Relaxed crystal structures

MnAlSb2O6 (P1), relaxed in r2SCAN+rVV10:
{"group": "P1", "cell": {"a": 4.918, "b": 4.919, "c": 7.368, "alpha": 110.07, "beta": 92.17, "gamma": 118.02}, "sites": [["Sb", "1a", 0.098, 0.2, 0.309], ["Sb", "1a", 0.8965, 0.8108, 0.7056], ["Mn", "1a", 0.3271, 0.6754, 0.0072], ["Al", "1a", 0.6647, 0.3382, 0.0075], ["O", "1a", 0.4009, 0.1173, 0.1602], ["O", "1a", 0.0293, 0.4498, 0.1763], ["O", "1a", 0.7014, 0.7561, 0.1637], ["O", "1a", 0.9325, 0.5546, 0.8549], ["O", "1a", 0.6055, 0.9217, 0.8381], ["O", "1a", 0.2954, 0.2526, 0.8516]]}

MnScSb2O6 (P1), relaxed in r2SCAN+rVV10:
{"group": "P1", "cell": {"a": 5.098, "b": 5.097, "c": 7.406, "alpha": 110.71, "beta": 92.65, "gamma": 117.85}, "sites": [["Sb", "1a", 0.101, 0.197, 0.309], ["Sb", "1a", 0.8935, 0.8005, 0.6884], ["Mn", "1a", 0.3235, 0.6718, -0.0015], ["Sc", "1a", 0.6649, 0.3312, -0.001], ["O", "1a", 0.3815, 0.0938, 0.159], ["O", "1a", 0.0582, 0.4538, 0.1822], ["O", "1a", 0.7025, 0.7811, 0.16], ["O", "1a", 0.9502, 0.565, 0.8379], ["O", "1a", 0.5979, 0.8828, 0.8143], ["O", "1a", 0.2642, 0.2436, 0.8373]]}

MnAlSb2O6 (P-1), relaxed in r2SCAN+rVV10:
{"group": "P-1", "cell": {"a": 9.772, "b": 4.924, "c": 7.348, "alpha": 109.39, "beta": 92.65, "gamma": 118.17}, "sites": [["Sb", "2i", 0.0637, 0.1959, 0.3062], ["Sb", "2i", 0.5403, 0.1845, 0.3001], ["Mn", "2i", 0.1626, 0.66, -0.0175], ["Al", "2i", 0.6659, 0.6732, 0.0138], ["O", "2i", 0.2041, 0.1022, 0.1404], ["O", "2i", 0.6936, 0.0857, 0.1807], ["O", "2i", 0.0281, 0.4617, 0.1836], ["O", "2i", 0.5241, 0.4389, 0.1494], ["O", "2i", 0.3466, 0.7353, 0.1444], ["O", "2i", 0.8571, 0.765, 0.1663]]}

MnGaSb2O6 (P-1), relaxed in r2SCAN+rVV10:
{"group": "P-1", "cell": {"a": 9.962, "b": 4.971, "c": 7.386, "alpha": 110.27, "beta": 92.4, "gamma": 117.82}, "sites": [["Sb", "2i", 0.7978, 0.185, 0.315], ["Sb", "2i", 0.3028, 0.2059, 0.2958], ["Mn", "2i", 0.9171, 0.6735, 0.0101], ["Ga", "2i", 0.414, 0.6641, -0.0115], ["O", "2i", 0.9485, 0.0967, 0.176], ["O", "2i", 0.1088, 0.7604, 0.1526], ["O", "2i", 0.7738, 0.4441, 0.1826], ["O", "2i", 0.2758, 0.4482, 0.1478], ["O", "2i", 0.4473, 0.1019, 0.158], ["O", "2i", 0.5989, 0.7548, 0.166]]}

MnAlSb2O6 (P1), relaxed in r2SCAN:
{"group": "P1", "cell": {"a": 4.929, "b": 4.929, "c": 7.738, "alpha": 109.2, "beta": 92.03, "gamma": 117.99}, "sites": [["Sb", "1a", 0.0947, 0.1943, 0.3002], ["Sb", "1a", 0.907, 0.8281, 0.7307], ["Mn", "1a", 0.3307, 0.6812, 0.0154], ["Al", "1a", 0.6683, 0.3439, 0.0156], ["O", "1a", 0.4005, 0.1172, 0.1598], ["O", "1a", 0.0282, 0.4484, 0.1753], ["O", "1a", 0.7018, 0.7562, 0.1631], ["O", "1a", 0.9398, 0.5665, 0.8714], ["O", "1a", 0.6137, 0.9341, 0.8555], ["O", "1a", 0.3022, 0.2639, 0.8682]]}

MnAlSb2O6 (P-1), relaxed in r2SCAN+rVV10:
{"group": "P-1", "cell": {"a": 9.811, "b": 5.027, "c": 7.239, "alpha": 108.56, "beta": 89.23, "gamma": 120.82}, "sites": [["Sb", "2i", 0.7853, 0.1912, 0.3033], ["Sb", "2i", 0.3052, 0.2111, 0.3022], ["Mn", "2i", 0.922, 0.6724, 0.0003], ["Al", "2i", 0.4174, 0.6671, -0.0006], ["O", "2i", 0.9488, 0.1338, 0.1742], ["O", "2i", 0.1031, 0.7878, 0.1734], ["O", "2i", 0.7704, 0.4495, 0.1558], ["O", "2i", 0.2761, 0.4545, 0.1542], ["O", "2i", 0.4496, 0.0945, 0.1524], ["O", "2i", 0.5955, 0.7412, 0.1526]]}

MnGaSb2O6 (P-1), relaxed in r2SCAN+rVV10:
{"group": "P-1", "cell": {"a": 4.975, "b": 5.114, "c": 14.519, "alpha": 108.84, "beta": 89.48, "gamma": 120.93}, "sites": [["Sb", "2i", 0.0964, 0.2192, 0.1546], ["Sb", "2i", 0.0937, 0.1901, 0.6505], ["Mn", "2i", 0.3427, 0.6714, 0], ["Ga", "2i", 0.3353, 0.6676, 0.4999], ["O", "2i", 0.3995, 0.1349, 0.0853], ["O", "2i", 0.7055, 0.7887, 0.0859], ["O", "2i", 0.0493, 0.4597, 0.079], ["O", "2i", 0.3963, 0.099, 0.5808], ["O", "2i", 0.704, 0.7534, 0.5805], ["O", "2i", 0.0503, 0.4447, 0.5802]]}
